Relaxed surfaces of Na3Fe5O9 (C2/c)

Miller indices refer to the conventional cell with roughly a = 13.4 Å, b = 12.1 Å, c = 5.3 Å, beta = 90.5°. A slab's termination, or an adsorbate's site, needn't be the most stable one. Unless it was free, the lattice is the bulk crystal's, which may come from another functional.

A (010) slab (20 Fe, 12 Na and 36 O atoms), relaxed in r2SCAN+U:
68
Lattice="5.3125 0 0 0.1555 13.4235 0 0 0 25.6496" pbc="T T F"
O 2.203 1.045 7.523
O 4.952 12.065 7.48
Na 3.567 3.011 7.818
Na 3.629 10.13 7.813
O 0.953 6.578 7.947
Na 3.595 6.575 8.029
Fe 3.658 13.282 8.043
O 0.505 3.459 8.119
O 1.385 9.696 8.15
Fe 0.937 1.752 8.695
Fe 0.932 11.411 8.687
Fe 1.11 5.005 8.922
Fe 0.777 8.141 8.933
O 4.511 1.076 9.154
O 2.951 4.74 9.22
O 4.252 8.401 9.221
O 2.695 12.077 9.195
O 1.708 1.743 10.393
O 0.172 11.419 10.385
O 0.235 5.321 10.585
O 1.665 7.823 10.612
Fe 3.488 1.441 10.78
Fe 3.702 11.705 10.789
Fe 3.772 4.702 10.89
Fe 3.415 8.45 10.888
O 4.089 2.982 11.574
O 3.115 10.163 11.594
Na 1.018 13.289 11.577
Na 0.817 9.725 11.838
O 3.68 13.291 11.779
Na 1.065 3.434 11.853
Fe 0.898 6.573 12.027
O 2.656 5.462 12.206
O 4.566 7.675 12.175
O 5.312 5.463 13.439
O 1.909 7.675 13.47
Fe 3.555 6.573 13.617
Na 3.721 3.435 13.792
Na 3.474 9.725 13.806
O 1.024 13.291 13.865
O 1.433 2.983 14.071
O 0.459 10.163 14.05
Na 3.674 13.29 14.067
Fe 1.116 4.703 14.755
Fe 0.759 8.45 14.755
Fe 0.833 1.441 14.865
Fe 1.046 11.705 14.855
O 4.321 7.824 15.032
O 2.891 5.322 15.059
O 4.365 1.744 15.251
O 2.829 11.419 15.259
O 0.295 4.741 16.425
O 1.596 8.402 16.423
O 5.352 12.077 16.449
O 1.855 1.076 16.49
Fe 3.767 5.006 16.723
Fe 3.434 8.142 16.711
Fe 3.594 1.753 16.949
Fe 3.589 11.411 16.957
O 3.162 3.46 17.525
O 4.042 9.697 17.494
Na 0.94 6.576 17.615
Fe 1.002 13.283 17.601
O 3.609 6.579 17.698
Na 0.911 3.011 17.826
Na 0.973 10.131 17.83
O 4.859 1.045 18.122
O 2.296 12.065 18.164

A (110) slab (20 Fe, 12 Na and 36 O atoms), relaxed in r2SCAN+U with the first 30 atoms held:
68
Lattice="5.3125 0 0 0.0777 9.0178 0 0 0 31.6345" pbc="T T F"
Fe 4.019 8.49 11.924
O 3.339 6.592 12.15
O 2.305 0.4 12.554
Na 1.276 3.002 12.76
O 3.6 3.562 12.8
O 0.73 5.266 12.8
Fe 4.218 5.266 13.182
O 4.8 8.486 13.82
Fe 1.173 0.106 14.04
Na 3.932 1.736 14.17
O 0.943 1.837 14.723
Na 1.408 5.753 14.979
O 4.064 5.753 14.981
O 2.086 7.971 15.229
Fe 3.908 7.594 15.259
O 3.386 2.021 16.416
Fe 1.562 2.401 16.375
O 1.408 4.241 16.665
Na 4.064 4.24 16.666
O 4.528 8.163 16.911
Na 1.537 8.252 17.478
Fe 4.207 0.868 17.609
O 0.683 1.518 17.805
Fe 1.252 4.717 18.465
O 4.742 4.728 18.843
O 1.872 6.42 18.853
Na 4.193 6.994 18.88
O 3.109 0.55 19.108
O 2.144 3.382 19.508
Fe 1.363 1.498 19.716
Na 4.315 3.386 7.481
O 3.513 1.232 7.599
O 1.33 3.369 7.751
O 4.429 7.141 7.943
Na 1.516 7.153 8.189
Fe 1.924 1.699 8.278
Fe 4.307 8.8 8.569
O 0.742 0.395 8.851
Fe 1.154 3.919 9.523
O 4.662 3.826 9.897
O 1.805 5.576 9.879
Na 4.095 6.095 9.881
O 3.18 8.649 10.172
O 2.118 2.394 10.314
Fe 1.295 0.416 10.783
Fe 3.861 2.7 11.128
O 0.443 7.785 11.151
O 5.021 1.303 11.605
Fe 1.558 6.346 11.553
O 0.492 8.72 20.008
Fe 3.897 3.658 20.097
O 5.039 2.226 20.482
Fe 1.608 7.304 20.512
Fe 4.007 0.568 20.863
O 3.37 7.61 21.347
O 2.312 1.349 21.489
O 0.817 6.183 21.749
Na 1.373 3.906 21.764
O 3.666 4.429 21.773
Fe 4.324 6.082 22.131
O 4.671 0.594 22.783
Fe 1.153 1.201 23.084
Fe 3.556 8.303 23.369
Na 3.947 2.843 23.456
O 1.041 2.863 23.702
O 4.152 6.636 23.902
O 1.972 8.774 24.053
Na 1.165 6.621 24.172

A (11-1) slab (30 Fe, 18 Na and 54 O atoms), relaxed in r2SCAN+U with the first 39 atoms held:
102
Lattice="9.0181 0 0 0.9279 10.3857 0 0 0 28.4069" pbc="T T F"
O 1.371 10.269 11.637
O 1.836 2.463 11.696
Fe 9.133 1.73 11.826
Fe 0.858 5.964 11.996
O 8.147 5.251 12.13
O 9.572 7.817 12.221
Na 3.008 0.598 12.409
Na 4.227 5.247 12.631
Fe 7.262 9.786 12.812
O 5.269 0.918 12.882
O 3.371 8.66 12.864
O 2.003 5.364 13.326
Fe 1.467 9.19 13.322
O 6.399 8.245 13.439
O 8.468 2.46 13.463
O 5.738 3.799 13.493
Fe 7.578 4.134 13.493
Na 1.727 3.144 13.985
O 8.698 9.973 14.029
Fe 4.69 8.219 14.153
Fe 5.264 2.164 14.264
O 1.232 0.447 14.393
Na 8.222 7.238 14.431
Fe 2.365 6.259 14.917
O 4.204 6.587 14.925
Fe 8.482 1.154 15.015
O 3.556 2.135 14.982
O 1.464 7.948 14.954
O 7.941 5.021 15.092
O 4.674 9.47 15.535
Fe 2.678 0.594 15.593
O 6.591 1.72 15.57
Na 5.717 5.139 15.786
Na 6.933 9.79 16.003
O 0.397 2.565 16.223
O 1.79 5.145 16.281
Fe 9.087 4.412 16.411
Fe 0.812 8.646 16.581
O 8.101 7.933 16.715
O 8.221 2.645 7.58
Fe 0.616 3.701 7.681
O 9.298 5.534 7.742
Na 4.244 8.076 8.08
Na 4.428 2.706 8.182
O 6.531 8.313 8.216
O 3.327 6 8.331
Fe 7.596 6.79 8.316
O 2.014 2.839 8.558
Fe 7.64 1.387 8.843
O 6.419 5.473 8.84
O 5.778 1.084 8.892
O 9.455 10.179 8.938
Fe 1.602 6.424 8.964
Na 1.654 0.412 9.405
Fe 4.695 5.519 9.52
Fe 6.372 9.723 9.466
O 8.796 7.225 9.654
O 2.219 8.127 9.781
Na 8.054 4.47 10.046
O 4.575 9.668 10.086
Fe 2.431 3.499 10.292
O 4.26 3.833 10.261
O 1.486 5.144 10.408
Fe 9.433 8.947 10.376
O 7.997 2.288 10.476
O 4.702 6.747 10.929
Fe 3.668 8.284 11.002
O 7.522 9.424 10.969
Na 5.764 2.316 11.146
Na 6.989 7.137 11.439
O 8.548 0.109 16.774
Na 2.945 3.248 17.005
Na 4.191 8.095 17.306
Fe 6.258 2.089 17.409
O 2.42 0.941 17.451
O 5.234 3.637 17.466
O 1.959 8.102 17.923
Fe 0.488 1.416 17.96
O 8.418 5.255 17.997
O 5.676 6.552 18.133
Fe 7.506 6.892 18.118
O 5.36 0.694 18.313
Na 1.882 5.921 18.389
O 7.695 2.288 18.614
O 1.117 3.195 18.74
Fe 3.569 0.65 18.946
Fe 5.256 4.863 18.879
Na 8.268 9.955 19.034
Fe 8.351 3.932 19.407
O 0.444 0.214 19.473
O 4.159 9.291 19.521
O 3.53 4.894 19.553
Fe 2.291 9.003 19.565
O 7.918 7.547 19.854
Fe 2.343 3.59 20.088
O 6.614 4.389 20.107
O 3.403 2.067 20.185
Na 5.503 7.65 20.242
Na 5.687 2.335 20.362
O 0.681 4.849 20.665
Fe 9.309 6.673 20.732
O 1.707 7.733 20.81

A (110) slab (20 Fe, 12 Na and 36 O atoms), relaxed in r2SCAN+U with the first 34 atoms held:
68
Lattice="5.3125 0 0 0.0777 9.0178 0 0 0 32.0898" pbc="T T F"
O 4.722 7.513 11.73
Fe 1.173 8.151 11.95
Na 3.854 0.763 12.08
O 0.866 0.864 12.632
Na 1.33 4.78 12.889
O 3.986 4.78 12.891
O 2.008 6.998 13.139
Fe 3.83 6.621 13.169
O 3.308 1.048 14.326
Fe 1.484 1.427 14.285
O 1.33 3.268 14.575
Na 3.986 3.267 14.575
O 4.45 7.19 14.82
Na 1.459 7.279 15.388
Fe 4.207 8.913 15.518
O 0.605 0.545 15.715
Fe 1.174 3.744 16.375
O 4.665 3.754 16.753
O 1.794 5.447 16.763
Na 4.115 6.021 16.79
O 3.109 8.595 17.017
O 2.066 2.409 17.418
Fe 1.285 0.525 17.626
O 0.453 7.783 17.922
Fe 3.829 2.697 18.028
Fe 1.551 6.327 18.4
O 4.961 1.251 18.48
Fe 4.019 8.49 18.799
O 3.339 6.592 19.025
O 2.305 0.4 19.429
Na 1.276 3.002 19.635
O 3.6 3.562 19.675
O 0.73 5.266 19.675
Fe 4.218 5.266 20.057
Fe 1.107 2.834 7.666
Na 3.985 5.384 7.704
O 4.635 2.874 7.774
O 1.819 4.464 7.799
O 2.923 7.548 8.175
O 2.032 1.371 8.304
Fe 1.43 8.469 8.802
Fe 3.797 1.714 8.977
O 0.369 6.822 8.997
O 4.952 0.298 9.399
Fe 1.516 5.39 9.406
Fe 3.961 7.533 9.774
O 3.268 5.626 10.102
O 2.363 8.565 10.544
O 3.542 2.58 10.624
O 0.673 4.275 10.648
Na 1.25 2.001 10.71
Fe 4.161 4.283 11.076
O 4.81 8.472 20.661
Fe 1.2 0.016 20.926
Na 3.937 1.748 20.946
O 0.881 1.619 21.889
Na 1.46 5.668 21.891
O 4.118 5.716 21.852
Fe 3.934 7.539 22.091
O 2.103 7.866 22.087
O 3.676 2.204 23.22
Fe 1.858 2.551 23.422
O 1.423 4.264 23.549
Fe 5.008 0.989 23.56
Na 4.435 4.34 23.636
O 4.496 8.261 23.694
Na 2.215 8.39 24.4
O 1.09 1.347 24.666

A (112) slab (50 Fe, 30 Na and 90 O atoms), relaxed in r2SCAN+U with the first 63 atoms held:
170
Lattice="9.0181 0 0 -1.9932 18.7405 0 0 0 28.0039" pbc="T T F"
Fe 2.803 9.252 11.816
O 1.1 1.987 11.935
Na 4.086 18.148 11.949
O -0.531 5.993 12.037
O 4.511 8.705 12.282
Na 6.34 10.123 12.346
O -0.677 16.273 12.306
Fe -0.046 0.605 12.383
O 1.476 7.992 12.377
Na 3.324 1.557 12.492
O 2.329 10.928 12.493
O 1.824 18.018 12.504
O -0.08 12.916 12.633
Fe 6.676 2.957 12.724
Fe 0.489 11.156 12.739
O 7.251 1.198 12.833
O 4.837 3.173 12.97
Na 3.841 12.545 12.97
O 3.347 14.825 12.96
Na 0.819 3.977 13.113
O 5.67 6.094 13.093
Fe 7.21 13.498 13.065
O 2.642 5.389 13.178
O 5.862 16.589 13.184
O 7.67 8.087 13.44
O 6.064 12.114 13.528
Na 1.088 14.7 13.512
Fe 4.351 4.848 13.644
Fe 7.574 6.117 13.793
Fe 1.779 6.896 13.884
O 7.577 4.076 13.989
O -1.375 18.639 14.031
Fe 4.415 15.809 14.107
Fe -1.388 16.613 14.126
Fe 1.829 17.85 14.357
Na 5.105 8.005 14.49
O 0.126 10.585 14.476
O -1.505 14.591 14.579
O 0.343 6.13 14.847
O 3.538 17.303 14.824
Fe 7.998 9.203 14.924
O 0.503 16.589 14.918
Na 5.367 18.72 14.887
O 3.348 0.785 15.034
O 2.844 7.875 15.045
Na 2.35 10.155 15.033
O 0.94 2.773 15.174
Fe 1.509 1.013 15.281
Fe 5.703 11.554 15.266
O 6.277 9.795 15.374
Na 4.86 2.402 15.512
O 4.367 4.682 15.501
O 3.863 11.771 15.511
Fe 8.229 3.355 15.606
O 4.696 14.692 15.634
O 6.881 6.447 15.725
Na -0.154 12.575 15.654
O 1.668 13.987 15.719
O 6.697 16.685 15.982
O 7.083 1.971 16.07
Na 2.108 4.557 16.054
Fe 3.377 13.446 16.186
Fe 6.6 14.715 16.334
Na 3.875 14.268 7.51
O -0.299 14.712 7.474
O 2.271 12.746 7.647
Fe 0.565 13.116 7.754
O 3.356 16.39 7.821
O 2.25 7.464 7.901
Na 0.719 5.73 8.139
O 6.328 17.273 8.084
Fe 7.147 15.445 8.183
O 5.394 8.247 8.321
Na 1.266 16.156 8.403
O -0.654 9.287 8.536
O 5.954 14.076 8.466
Na 4.79 10.414 8.593
Fe 4.512 17.235 8.831
O 7.459 5.915 8.901
Fe 7.099 7.74 8.928
Fe 1.154 8.605 8.906
O 0.558 1.279 9.046
Fe 3.773 7.672 8.953
O 0.007 12.22 9.289
Fe -1.425 18.176 9.276
O 5.688 0.167 9.501
Fe 3.949 0.63 9.526
Fe -1.02 10.75 9.737
O 0.611 18.096 9.707
Na 7.407 1.661 9.758
O 2.764 9.33 9.835
O -1.16 16.118 9.793
O 0.79 4.251 9.948
Na 2.259 11.841 9.876
O 3.345 2.275 10.002
O 0.438 7.371 10.014
O 6.262 11.37 9.985
Fe 1.426 2.501 10.138
Fe 5.702 13.166 10.06
O 4.141 6.437 10.322
Na 4.773 4.107 10.438
Fe 8.119 5.017 10.424
O 3.9 13.243 10.53
O 4.694 16.238 10.531
Na -0.194 14.124 10.642
O 1.675 15.48 10.673
O 6.835 8.023 10.803
O 6.604 18.198 10.941
O 6.989 3.599 10.964
Na 1.96 5.996 11.049
Fe 3.409 14.96 11.091
Fe 6.547 16.205 11.306
Fe 0.758 16.966 11.303
O -0.372 10.079 11.424
O 6.567 14.188 11.438
Fe 5.321 7.203 11.579
Fe -0.399 7.99 11.648
Fe 0.876 15.496 16.424
O -0.384 8.537 16.588
O 6.588 12.637 16.567
Fe 5.443 5.733 16.714
Fe -0.378 6.513 16.653
Fe 2.762 7.74 16.92
O 1.178 0.373 17.027
Na 4.233 16.656 16.993
O -0.462 4.47 17.074
O -0.618 14.702 17.232
O 4.486 7.197 17.332
Na 6.341 8.584 17.374
O 1.467 6.443 17.474
O 2.264 9.45 17.47
Fe 7.064 17.702 17.564
O 2.052 16.2 17.715
Na 1.356 18.534 17.701
Fe 6.723 1.456 17.864
O 4.804 1.655 17.988
Fe 0.473 9.535 17.978
O 5.37 18.448 18.036
O -0.166 11.296 18.132
O 3.495 13.394 18.137
O 5.861 15.359 18.079
O 7.281 6.55 18.208
Fe 7.101 11.902 18.242
Na 0.732 2.285 18.279
O 5.546 4.548 18.286
Na 3.697 10.941 18.381
Fe 4.199 3.298 18.481
O 2.462 3.77 18.474
Fe 7.582 4.534 18.702
O 6.031 10.475 18.725
O 7.603 2.662 18.989
Fe -0.982 15.033 19.04
Fe 1.667 5.446 19.144
Fe 5.044 14.079 19.121
Fe 2.376 14.92 19.069
O -1.236 16.893 19.136
O 6.833 13.357 19.499
Na 4.918 6.502 19.608
O 0.22 8.608 19.567
Fe 8.045 7.23 19.818
O 0.718 14.463 19.767
O -0.162 5.443 19.913
Na 5.456 16.985 19.867
Na 0.431 12.321 20.064
O 3.916 15.205 20.099
O 2.832 6.252 20.179
Fe 5.565 9.53 20.267
O 6.475 7.961 20.534
O 3.867 9.857 20.497
Na 2.271 8.34 20.578

A (100) slab (20 Fe, 12 Na and 36 O atoms), relaxed in r2SCAN+U with the first 28 atoms held:
68
Lattice="5.3125 0 0 0 12.0454 0 0 0 28.5908" pbc="T T F"
O 2.227 5.386 12.048
O 4.884 6.66 12.048
O 4.645 3.821 12.2
O 1.988 8.224 12.2
Fe 3.753 2.154 12.497
Fe 1.096 9.892 12.497
O 1.931 2.428 12.758
Fe 1.095 4.083 12.821
Fe 3.751 7.962 12.821
O 4.587 9.617 12.758
O 4.373 1.305 14.024
O 1.717 10.74 14.024
Na 3.854 5.075 14.122
Na 1.198 6.97 14.122
Na 1.381 0.942 14.469
Na 4.037 11.103 14.469
O 0.866 4.731 14.565
O 3.522 7.314 14.565
Fe 4.13 1.936 15.772
O 3.308 3.594 15.834
O 0.652 8.452 15.834
Fe 1.473 10.109 15.772
Fe 1.484 3.878 16.089
Fe 4.14 8.168 16.089
O 0.605 2.224 16.387
O 3.261 9.822 16.387
O 3.032 0.608 16.537
O 0.375 11.437 16.537
Na 1.238 0.96 7.565
Na 3.894 11.087 7.565
O 3.442 1.18 7.877
O 0.786 10.867 7.877
O 0.569 2.467 9.137
O 3.225 9.579 9.137
Fe 4.017 2.078 9.287
Fe 1.361 9.967 9.287
Fe 1.372 4.042 9.411
Fe 4.028 8.004 9.41
O 3.16 3.769 9.705
O 0.504 8.277 9.705
O 0.3 5.431 9.868
O 2.956 6.615 9.869
Fe 3.865 5.201 10.937
Fe 1.209 6.845 10.937
Na 1.192 1.084 10.953
O 3.95 1.152 10.952
O 1.294 10.893 10.952
Na 3.849 10.962 10.953
O 1.29 4.869 17.642
Na 4.04 4.941 17.638
Na 1.383 7.104 17.637
O 3.947 7.176 17.641
Fe 1.283 0.822 17.652
Fe 3.939 11.224 17.652
O 4.949 0.616 18.719
O 2.292 11.428 18.719
O 2.07 2.22 18.883
O 4.726 9.825 18.883
Fe 3.841 1.984 19.178
Fe 1.185 10.061 19.177
Fe 1.206 3.933 19.298
Fe 3.862 8.112 19.297
O 4.655 3.558 19.449
O 1.999 8.487 19.448
O 1.782 4.834 20.707
O 4.438 7.211 20.707
Na 3.987 5.068 21.016
Na 1.33 6.977 21.015

A (111) slab (30 Fe, 18 Na and 54 O atoms), relaxed in r2SCAN+U with the first 44 atoms held:
102
Lattice="9.0181 0 0 -1.0195 10.4564 0 0 0 29.2342" pbc="T T F"
O -0.401 8.189 11.864
Na 0.819 1.912 11.965
Fe 2.803 7.344 11.989
O 1.476 5.985 12.227
O 4.511 6.7 12.308
O 2.642 3.266 12.372
O 5.67 3.97 12.46
Fe 4.351 2.627 12.692
Na 6.34 8.059 12.715
O 7.577 1.795 12.839
Fe 7.574 3.823 13.145
O 2.329 8.805 13.053
O 7.67 5.819 13.282
Fe 0.489 8.966 13.347
Fe 1.779 4.556 13.422
O 0.94 0.243 13.672
Na 3.841 10.258 13.909
Fe 8.229 0.702 14.233
O 0.343 3.579 14.171
Na 5.105 5.485 14.28
O 6.064 9.704 14.346
O 4.367 2.016 14.453
O 2.844 5.224 14.787
O 0.126 7.99 14.893
Na 2.108 1.76 14.958
Fe 7.998 6.54 14.992
O 6.881 3.672 15.099
Na 2.35 7.438 15.329
O 6.277 7.006 15.573
Fe 5.435 2.691 15.805
Fe 5.703 8.739 15.895
O 8.533 1.395 15.966
Fe 8.649 3.466 16.018
O 3.863 8.889 16.186
O -0.355 5.455 16.419
Fe 2.849 4.61 16.543
Na -0.154 9.634 16.519
O 1.522 3.251 16.781
O 2.688 0.532 16.926
O 4.557 3.966 16.863
O 5.716 1.236 17.015
Fe 3.377 10.35 17.247
Na 6.386 5.325 17.27
O 6.603 9.517 17.394
Na 0.72 4.925 7.548
O 2.251 6.661 7.756
O 7.43 4.887 8.296
O 5.403 7.367 8.35
O 3.489 1.279 8.753
Fe 7.072 6.633 8.821
Fe 3.778 6.664 8.842
O -0.667 8.209 8.846
O 0.811 3.052 8.902
Na 5.091 9.553 8.877
Fe 1.763 1.48 8.956
Na 4.956 2.984 8.963
Fe 1.132 7.442 9.038
Fe 8.13 3.661 9.576
O 6.946 2.243 9.775
O 4.158 5.092 9.805
O 0.425 5.946 9.777
O 2.717 7.922 10.117
O 1.186 0.307 10.274
Na 2.021 4.421 10.444
Fe 8.042 9.303 10.402
O 6.84 6.368 10.701
Na 2.411 10.255 10.736
O 6.317 9.881 10.759
Fe 6.715 1.144 11.254
Fe 5.313 5.412 11.257
O 8.501 4.07 11.423
Fe -0.402 6.125 11.528
O 4.914 1.121 11.739
O 2.288 6.129 17.466
Fe 7.607 1.161 17.67
O 7.695 3.159 17.784
Fe 1.896 1.831 17.978
Fe 0.499 6.096 18.001
O -0.165 7.795 18.498
O 0.384 0.894 18.572
Na 3.687 7.432 18.615
Na 5.172 2.81 18.818
Fe 7.123 8.381 18.827
O 5.963 6.934 18.971
O 3.506 9.79 19.109
O 3.048 2.111 19.442
O 6.83 1.36 19.508
O 0.258 4.982 19.459
Fe 8.086 3.558 19.639
Fe 5.072 10.277 20.191
O 6.411 4.193 20.333
Fe 5.414 5.73 20.278
Fe 3.424 0.538 20.4
Fe 0.128 0.636 20.409
Na 2.165 4.137 20.404
O 6.835 9.492 20.393
O 3.684 5.84 20.496
Na 0.777 8.092 20.542
O 0.772 10.283 20.927
O -0.166 2.4 20.987
O 4.961 0.583 21.473
Na 6.513 2.325 21.704

A (210) slab (40 Fe, 24 Na and 72 O atoms), relaxed in r2SCAN+U with the first 64 atoms held:
136
Lattice="5.3125 0 0 0.1555 27.5782 0 0 0 26.1623" pbc="T T F"
Fe 1.551 5.922 10.912
O 0.453 7.455 10.933
O 4.878 26.269 10.853
Na 1.276 2.377 10.998
Fe 1.252 12.666 11.089
Na 1.485 23.308 11.06
O 4.142 23.306 11.062
O 3.6 2.894 11.218
Fe 1.363 9.216 11.225
O 3.464 19.311 11.206
Na 1.537 16.33 11.304
Fe 1.64 19.683 11.29
Fe 1.328 26.8 11.268
O 4.742 12.553 11.45
O 3.339 5.97 11.589
O 2.144 11.065 11.641
O 0.73 4.505 11.773
Na 3.932 0.722 11.921
Fe 3.986 24.957 11.924
Fe 4.019 7.839 11.993
O 1.872 14.151 12.009
Fe 4.285 17.833 11.959
O 2.164 25.323 12.017
Fe 4.218 4.381 12.134
Na 4.193 14.685 12.221
O 1.486 21.33 12.163
Na 4.142 21.328 12.163
O 5.039 9.624 12.269
Fe 3.907 11.139 12.311
O 0.761 18.384 12.356
O 0.943 0.637 12.476
O 2.383 8.511 12.889
O 3.187 17.045 13.273
O 4.606 24.958 13.67
O 4.8 7.219 13.784
Fe 1.629 14.45 13.844
Na 1.353 10.905 13.93
O 0.531 15.983 13.865
Na 1.408 4.257 13.992
O 4.064 4.256 13.993
Fe 1.329 21.194 14.02
O 3.386 0.261 14.138
O 3.677 11.422 14.15
Fe 1.562 0.633 14.222
Fe 1.25 7.75 14.199
Fe 1.44 17.744 14.157
Na 1.614 24.858 14.236
O 4.82 21.081 14.381
O 3.417 14.498 14.521
O 2.222 19.593 14.572
O 0.808 13.033 14.704
Fe 3.908 5.907 14.855
O 2.086 6.273 14.949
Na 4.01 9.25 14.852
Fe 4.096 16.367 14.924
O 1.95 22.679 14.94
Fe 4.363 26.361 14.89
O 1.408 2.28 15.094
Na 4.064 2.278 15.095
Fe 4.296 12.909 15.065
O 5.117 18.152 15.201
Fe 3.984 19.667 15.242
Na 4.271 23.213 15.153
O 0.838 26.912 15.287
O 2.598 26.827 7.558
O 4.435 7.841 7.831
O 4.509 17.849 7.941
Na 1.15 14.711 7.991
O 0.262 26.442 8.031
O 4.159 14.741 8.137
Na 1.359 21.609 8.138
Fe 1.652 25.322 8.14
Na 1.42 7.647 8.158
O 3.447 10.778 8.276
Fe 1.232 0.586 8.406
Fe 1.154 4.021 8.414
O 3.63 21.894 8.411
O 2.062 2.296 8.455
O 4.63 3.921 8.5
Fe 1.741 11.086 8.641
O 0.769 23.821 8.6
Fe 3.72 16.335 8.758
Na 3.689 19.758 8.915
Fe 4.216 9.174 8.95
O 3.185 24.923 9.02
O 1.794 5.617 9.084
Na 4.079 6.054 9.103
Na 4.155 12.808 9.122
O 1.899 16.618 9.052
Fe 0.576 17.878 9.097
Fe 3.99 26.79 9.096
O 4.837 1.004 9.184
O 1.388 12.786 9.22
Fe 4.262 23.365 9.167
Fe 3.759 2.585 9.332
O 0.706 9.798 9.392
O 1.063 19.637 9.514
O 2.284 0.048 10.006
O 3.108 8.583 10.403
O 4.677 16.703 10.5
O 0.886 8.913 15.657
O 2.464 17.028 15.788
O 3.195 25.472 16.046
O 4.518 6.011 16.62
O 4.857 15.808 16.758
Fe 1.705 23.054 16.784
O 0.54 24.487 16.815
O 4.167 12.806 16.942
Na 1.456 19.462 16.949
Fe 1.351 2.257 16.988
Fe 4.998 7.756 17.047
Na 1.421 12.767 17.017
O 3.668 9.011 17.111
O 3.758 19.957 17.103
Na 1.859 5.849 17.229
Fe 1.319 16.412 17.217
Fe 1.519 26.276 17.211
O 2.201 0.561 17.445
O 4.809 2.029 17.373
Fe 1.847 9.281 17.399
Fe 3.83 14.493 17.515
O 3.496 23.022 17.517
O 0.864 21.599 17.59
O 2.027 3.726 17.729
Fe 4.052 24.998 17.707
Fe 4.409 21.482 17.812
O 2.129 14.828 17.879
Na 4.092 17.845 17.947
Fe 3.935 0.567 17.959
Na 4.254 4.123 17.963
O 1.409 10.874 18.043
O 5.13 26.66 18.066
O 1.057 7.774 18.22
Na 4.427 10.87 18.195
O 1.087 17.769 18.317
O 2.578 25.551 18.591
